Relaxed structures from a DFT study of a free-standing 0.81 nm diameter [100] nanowire of RuSi (Pm-3m); 12 atoms per repeat

They can include metastable forms, forms that only their symmetry keeps from distorting, and reference structures, such as a clean host or a free molecule. Many lattices were held, and may come from another functional.

A wire (6 Ru and 6 Si atoms), relaxed in PBEsol:
12
Lattice="2.9158 0 0 0 18.4 0 0 -9.2 15.9349" pbc="T F F"
Ru 0 3.873 4.574
Si 1.458 5.373 5.732
Si 1.458 2.454 5.821
Ru 0 1.206 7.24
Ru 0 6.698 7.228
Ru 0 3.948 7.315
Si 1.458 2.364 8.741
Si 1.458 5.356 8.723
Si 1.458 8.002 8.655
Ru 0 3.86 10.066
Ru 0 6.779 10.146
Si 1.458 5.287 11.369

A wire (6 Ru and 6 Si atoms), relaxed in r2SCAN:
12
Lattice="2.9158 0 0 0 18.4 0 0 -9.2 15.9349" pbc="T F F"
Ru 0 3.868 4.555
Si 1.458 5.339 5.745
Si 1.458 2.482 5.849
Ru 0 1.187 7.234
Ru 0 6.718 7.222
Ru 0 3.956 7.323
Si 1.458 2.377 8.706
Si 1.458 5.355 8.722
Si 1.458 7.999 8.654
Ru 0 3.855 10.085
Ru 0 6.781 10.148
Si 1.458 5.286 11.366

A wire (6 Ru and 6 Si atoms, net moment 0.6 μB), relaxed in r2SCAN:
12
Lattice="2.9158 0 0 0 18.4 0 0 -9.2 15.9349" pbc="T F F"
Ru 0 3.869 4.555
Si 1.458 5.337 5.745
Si 1.458 2.482 5.849
Ru 0 1.187 7.235
Ru 0 6.72 7.222
Ru 0 3.956 7.323
Si 1.458 2.377 8.705
Si 1.458 5.354 8.721
Si 1.458 7.999 8.653
Ru 0 3.854 10.087
Ru 0 6.779 10.147
Si 1.458 5.285 11.366
